Relaxed crystal structures

MnCr8Hf7F48 (P-1), relaxed in r2SCAN+U:
{"group": "P-1", "cell": {"a": 10.875, "b": 11.051, "c": 11.128, "alpha": 61.19, "beta": 61.57, "gamma": 61.33}, "sites": [["Mn", "1a", 0, 0, 0], ["Cr", "2i", 0.2455, 0.7521, 0.7534], ["Cr", "2i", 0.2464, 0.2461, 0.7522], ["Cr", "2i", 0.2482, 0.7536, 0.2446], ["Cr", "2i", 0.2498, 0.2502, 0.2499], ["Hf", "1b", 0, 0, 0.5], ["Hf", "1c", 0, 0.5, 0], ["Hf", "1d", 0.5, 0, 0], ["Hf", "1e", 0.5, 0.5, 0], ["Hf", "1f", 0.5, 0, 0.5], ["Hf", "1g", 0, 0.5, 0.5], ["Hf", "1h", 0.5, 0.5, 0.5], ["F", "2i", 0.0529, 0.3737, 0.3918], ["F", "2i", 0.0766, 0.3894, 0.8671], ["F", "2i", 0.0769, 0.8828, 0.3733], ["F", "2i", 0.0932, 0.8602, 0.8734], ["F", "2i", 0.1235, 0.3311, 0.1236], ["F", "2i", 0.1227, 0.8308, 0.6218], ["F", "2i", 0.1338, 0.1243, 0.8334], ["F", "2i", 0.135, 0.6101, 0.3318], ["F", "2i", 0.1688, 0.0816, 0.3754], ["F", "2i", 0.1693, 0.3619, 0.5793], ["F", "2i", 0.1702, 0.8673, 0.0916], ["F", "2i", 0.171, 0.5759, 0.8782], ["F", "2i", 0.3305, 0.4193, 0.1244], ["F", "2i", 0.3334, 0.9184, 0.6193], ["F", "2i", 0.3337, 0.1411, 0.9172], ["F", "2i", 0.3427, 0.627, 0.4043], ["F", "2i", 0.3677, 0.8878, 0.1708], ["F", "2i", 0.3712, 0.3782, 0.6541], ["F", "2i", 0.3756, 0.1687, 0.377], ["F", "2i", 0.382, 0.6664, 0.873], ["F", "2i", 0.4066, 0.6304, 0.6208], ["F", "2i", 0.4258, 0.1137, 0.6297], ["F", "2i", 0.4267, 0.6146, 0.1286], ["F", "2i", 0.446, 0.1271, 0.1077]]}

CoCr8Hf7F48 (P-1), relaxed in r2SCAN+U:
{"group": "P-1", "cell": {"a": 10.807, "b": 10.964, "c": 11.093, "alpha": 61.31, "beta": 61.72, "gamma": 61.32}, "sites": [["Co", "1a", 0, 0, 0], ["Cr", "2i", 0.2432, 0.7545, 0.7552], ["Cr", "2i", 0.2447, 0.2438, 0.754], ["Cr", "2i", 0.2461, 0.7556, 0.2428], ["Cr", "2i", 0.2497, 0.2503, 0.2501], ["Hf", "1b", 0, 0, 0.5], ["Hf", "1c", 0, 0.5, 0], ["Hf", "1d", 0.5, 0, 0], ["Hf", "1e", 0.5, 0.5, 0], ["Hf", "1f", 0.5, 0, 0.5], ["Hf", "1g", 0, 0.5, 0.5], ["Hf", "1h", 0.5, 0.5, 0.5], ["F", "2i", 0.0485, 0.373, 0.393], ["F", "2i", 0.074, 0.3903, 0.8659], ["F", "2i", 0.0744, 0.8822, 0.3735], ["F", "2i", 0.0891, 0.8636, 0.8758], ["F", "2i", 0.12, 0.8281, 0.6244], ["F", "2i", 0.1233, 0.3278, 0.124], ["F", "2i", 0.133, 0.119, 0.8367], ["F", "2i", 0.1367, 0.6079, 0.3298], ["F", "2i", 0.1671, 0.8705, 0.0892], ["F", "2i", 0.1698, 0.3573, 0.5794], ["F", "2i", 0.1723, 0.0781, 0.3765], ["F", "2i", 0.1732, 0.5742, 0.88], ["F", "2i", 0.3273, 0.4224, 0.1236], ["F", "2i", 0.3297, 0.9223, 0.6179], ["F", "2i", 0.332, 0.1436, 0.9183], ["F", "2i", 0.3426, 0.6285, 0.4024], ["F", "2i", 0.3653, 0.8902, 0.1716], ["F", "2i", 0.3692, 0.3785, 0.6534], ["F", "2i", 0.3762, 0.1725, 0.3764], ["F", "2i", 0.3831, 0.6697, 0.872], ["F", "2i", 0.4056, 0.6317, 0.6212], ["F", "2i", 0.4281, 0.112, 0.6316], ["F", "2i", 0.4279, 0.6159, 0.1281], ["F", "2i", 0.4492, 0.128, 0.1069]]}

Cr8Hf7MoF48 (I4/mmm), relaxed in r2SCAN+U:
{"group": "I4/mmm", "cell": {"a": 11.353, "c": 16.843}, "sites": [["Cr", "4d", 0, 0.5, 0.25], ["Cr", "4e", 0, 0, 0.2542], ["Cr", "8h", 0.2512, 0.2512, 0], ["Hf", "2a", 0, 0, 0], ["Hf", "4c", 0, 0.5, 0], ["Hf", "8f", 0.25, 0.25, 0.25], ["Mo", "2b", 0, 0, 0.5], ["F", "4e", 0, 0, 0.1182], ["F", "4e", 0, 0, 0.3778], ["F", "8g", 0, 0.5, 0.1174], ["F", "8h", 0.1255, 0.1255, 0], ["F", "8h", 0.371, 0.371, 0], ["F", "16k", 0.125, 0.625, 0.25], ["F", "16l", 0.124, 0.3741, 0], ["F", "16m", 0.1246, 0.1246, 0.2508], ["F", "16m", 0.2473, 0.2473, 0.1325]]}

Cr8Hf7RuF48 (P-1), relaxed in r2SCAN+U:
{"group": "P-1", "cell": {"a": 10.537, "b": 10.617, "c": 11.173, "alpha": 62.4, "beta": 89.8, "gamma": 61.54}, "sites": [["Cr", "2i", 0.2506, 0.9987, 0.7505], ["Cr", "2i", 0.2541, 0.5037, 0.2541], ["Cr", "2i", 0.2554, 0.5032, 0.7444], ["Cr", "2i", 0.2591, 0.9825, 0.2582], ["Hf", "1a", 0, 0, 0], ["Hf", "1b", 0, 0, 0.5], ["Hf", "1c", 0, 0.5, 0], ["Hf", "1d", 0.5, 0, 0], ["Hf", "1e", 0.5, 0.5, 0], ["Hf", "1f", 0.5, 0, 0.5], ["Hf", "1g", 0, 0.5, 0.5], ["Ru", "1h", 0.5, 0.5, 0.5], ["F", "2i", 0.0508, 0.2653, 0.615], ["F", "2i", 0.0537, 0.7646, 0.1189], ["F", "2i", 0.0595, 0.7619, 0.6201], ["F", "2i", 0.0752, 0.2565, 0.1191], ["F", "2i", 0.1236, 0.9433, 0.3743], ["F", "2i", 0.1277, 0.9385, 0.8781], ["F", "2i", 0.13, 0.4398, 0.3791], ["F", "2i", 0.1296, 0.4537, 0.874], ["F", "2i", 0.1704, 0.4613, 0.1232], ["F", "2i", 0.1776, 0.4408, 0.6301], ["F", "2i", 0.1794, 0.9431, 0.126], ["F", "2i", 0.1786, 0.9474, 0.6228], ["F", "2i", 0.3179, 0.5573, 0.3772], ["F", "2i", 0.3214, 0.051, 0.8785], ["F", "2i", 0.3205, 0.5645, 0.8686], ["F", "2i", 0.3242, 0.0443, 0.3794], ["F", "2i", 0.3704, 0.5663, 0.1189], ["F", "2i", 0.3719, 0.0605, 0.6219], ["F", "2i", 0.3725, 0.5645, 0.6248], ["F", "2i", 0.3792, 0.0454, 0.1309], ["F", "2i", 0.434, 0.2406, 0.8855], ["F", "2i", 0.4377, 0.2375, 0.3746], ["F", "2i", 0.4451, 0.7369, 0.3818], ["F", "2i", 0.455, 0.7324, 0.8847]]}

Cr8Hf7ZrF48 (I4/mmm), relaxed in r2SCAN+U:
{"group": "I4/mmm", "cell": {"a": 11.368, "c": 17.144}, "sites": [["Cr", "4d", 0, 0.5, 0.25], ["Cr", "4e", 0, 0, 0.2498], ["Cr", "8h", 0.2497, 0.2497, 0], ["Hf", "2a", 0, 0, 0], ["Hf", "4c", 0, 0.5, 0], ["Hf", "8f", 0.25, 0.25, 0.25], ["Zr", "2b", 0, 0, 0.5], ["F", "4e", 0, 0, 0.1153], ["F", "4e", 0, 0, 0.3842], ["F", "8g", 0, 0.5, 0.1153], ["F", "8h", 0.1251, 0.1251, 0], ["F", "8h", 0.3739, 0.3739, 0], ["F", "16k", 0.1248, 0.6248, 0.25], ["F", "16l", 0.125, 0.3747, 0], ["F", "16m", 0.1248, 0.1248, 0.2499], ["F", "16m", 0.25, 0.25, 0.1347]]}

Cr8Hf7SnF48 (I4/mmm), relaxed in r2SCAN+U:
{"group": "I4/mmm", "cell": {"a": 11.356, "c": 17.083}, "sites": [["Cr", "4d", 0, 0.5, 0.25], ["Cr", "4e", 0, 0, 0.251], ["Cr", "8h", 0.2506, 0.2506, 0], ["Hf", "2a", 0, 0, 0], ["Hf", "4c", 0, 0.5, 0], ["Hf", "8f", 0.25, 0.25, 0.25], ["Sn", "2b", 0, 0, 0.5], ["F", "4e", 0, 0, 0.1161], ["F", "4e", 0, 0, 0.3858], ["F", "8g", 0, 0.5, 0.1157], ["F", "8h", 0.1252, 0.1252, 0], ["F", "8h", 0.3759, 0.3759, 0], ["F", "16k", 0.1248, 0.6248, 0.25], ["F", "16l", 0.1254, 0.3747, 0], ["F", "16m", 0.1246, 0.1246, 0.2511], ["F", "16m", 0.2489, 0.2489, 0.1343]]}
